Relaxed point defects in AgCu4I5 (I-4)

Each is one defect in a periodic cell, named by the atoms that it adds and removes. Nearby atoms may have rearranged, and its site needn't be the most stable one. Unless it was free, the lattice is the bulk crystal's, which may come from another functional.

One interstitial H atom (Ag5Cu20HI25, charge +1), loosely relaxed in r2SCAN:
51
Lattice="0 9.6735 0 -9.6735 0 0 -4.8368 4.8368 15.373" pbc="T T T"
I -2.799 3.803 1.378
I -6.901 5.892 1.384
I -4.841 9.68 1.525
I -8.631 2.05 1.641
I -1.068 7.657 1.623
Cu -0.992 2.909 2.997
Ag -4.828 4.882 3.016
Cu -8.739 6.8 2.984
Cu -2.955 8.747 3.047
Cu -6.744 10.581 3.041
I -9.857 4.935 4.481
I -7.633 8.622 4.494
I -2.057 10.728 4.478
I -5.815 2.77 4.673
I -3.803 6.906 4.702
H -8.547 4.183 5.547
Cu -5.768 7.798 6.145
Ag -9.712 9.635 6.103
Cu -1.995 5.839 6.194
Cu -3.879 11.54 6.164
Cu -7.327 3.671 6.519
I -2.812 3.797 7.568
I -6.857 5.924 7.619
I -4.841 9.672 7.688
I -10.744 7.639 7.81
I -8.664 11.64 7.859
Cu -2.962 8.746 9.242
Cu -10.648 2.966 9.267
Ag -4.815 4.835 9.268
Cu -8.769 6.74 9.259
Cu -6.718 10.585 9.259
I -11.729 10.724 10.647
I -7.628 8.611 10.666
I -9.685 4.844 10.77
I -3.792 6.885 10.861
I -5.893 12.467 10.864
Cu -7.787 3.906 12.301
Cu -11.589 5.772 12.305
Cu -5.761 7.775 12.308
Ag -9.686 9.672 12.313
Cu -3.909 11.563 12.3
I -6.879 5.888 13.716
I -12.478 13.459 13.721
I -4.851 9.68 13.828
I -10.741 7.626 13.938
I -8.631 11.726 13.938
Ag -4.832 4.859 15.346
Cu -8.751 6.718 15.334
Cu -12.637 8.726 15.333
Cu -6.725 10.648 15.338
Cu -10.608 12.63 15.356

One interstitial H atom (Ag5Cu20HI25, charge -1), loosely relaxed in r2SCAN:
51
Lattice="0 9.6735 0 -9.6735 0 0 -4.8368 4.8368 15.373" pbc="T T T"
I -2.84 3.773 1.359
I -6.919 5.885 1.374
I -4.856 9.662 1.502
I -8.676 2.058 1.592
I -1.097 7.622 1.556
Ag -4.823 4.9 3
Cu -8.816 6.701 3.004
Cu -2.926 8.766 3.044
Cu -6.799 10.585 2.982
Cu -1.002 2.951 3.055
I -7.698 8.634 4.388
I -2.093 10.749 4.441
I -5.896 2.804 4.537
I -9.669 4.832 4.518
I -3.802 6.897 4.664
Cu -11.507 5.832 6.032
Cu -5.831 7.819 6.008
Ag -9.752 9.672 6.028
Cu -4.607 2.303 6.782
Cu -6.792 3.557 6.953
I -2.591 3.842 7.516
I -7.071 6.048 7.467
I -4.8 9.516 7.671
I -10.744 7.656 7.771
I -8.734 11.598 7.822
H -5.499 3.152 7.934
Cu -6.225 11.507 8.675
Ag -4.961 4.79 9.056
Cu -8.815 6.774 9.288
Cu -2.954 8.639 9.253
Cu -10.632 12.582 9.291
I -7.635 8.649 10.621
I -11.776 10.67 10.646
I -9.712 4.831 10.769
I -3.88 6.762 10.812
I -5.91 12.461 11.084
Cu -5.858 7.719 12.241
Ag -9.682 9.608 12.23
Cu -7.898 3.894 12.342
Cu -11.653 5.752 12.253
Cu -13.545 11.486 12.358
I -6.926 5.86 13.732
I -12.476 13.435 13.721
I -4.865 9.583 13.813
I -10.769 7.596 13.893
I -8.698 11.655 13.933
Ag -4.84 4.843 15.344
Cu -8.794 6.717 15.337
Cu -12.619 8.721 15.338
Cu -6.757 10.576 15.318
Cu -10.619 12.619 15.368

One interstitial H atom (Ag5Cu20HI25, atomic moments summing to 0.9 μB), relaxed in r2SCAN:
51
Lattice="0 9.6735 0 -9.6735 0 0 -4.8368 4.8368 15.373" pbc="T T T"
I -2.835 3.779 1.373
I -6.923 5.887 1.377
I -4.858 9.67 1.501
I -8.665 2.063 1.606
I -1.096 7.63 1.579
Ag -4.822 4.925 2.977
Cu -8.819 6.691 3.008
Cu -2.929 8.797 3.033
Cu -6.799 10.574 2.977
Cu -0.986 2.954 3.061
I -7.687 8.623 4.411
I -5.88 2.804 4.548
I -2.103 10.766 4.462
I -9.659 4.827 4.555
I -3.788 6.904 4.667
Cu -11.51 5.834 6.032
Cu -5.823 7.791 6.003
Ag -9.777 9.631 6.002
Cu -4.578 2.29 6.766
Cu -6.874 3.536 6.86
I -2.666 3.858 7.546
I -6.971 6.006 7.532
I -4.795 9.522 7.665
H -5.631 3.006 7.845
I -10.722 7.638 7.778
I -8.752 11.616 7.789
Cu -6.296 11.406 8.712
Ag -4.928 4.739 9.1
Cu -8.767 6.792 9.298
Cu -2.927 8.643 9.263
Cu -10.635 12.594 9.294
I -7.615 8.696 10.593
I -11.765 10.678 10.646
I -9.707 4.845 10.758
I -3.88 6.782 10.816
I -5.899 12.494 11.028
Cu -5.861 7.766 12.241
Ag -9.655 9.613 12.24
Cu -11.652 5.757 12.263
Cu -7.896 3.915 12.351
Cu -13.551 11.49 12.356
I -6.919 5.885 13.725
I -12.482 13.44 13.718
I -4.873 9.609 13.82
I -10.765 7.609 13.887
I -8.679 11.673 13.927
Cu -8.797 6.725 15.337
Cu -12.62 8.719 15.335
Cu -6.759 10.592 15.335
Ag -4.847 4.842 15.355
Cu -10.618 12.618 15.366
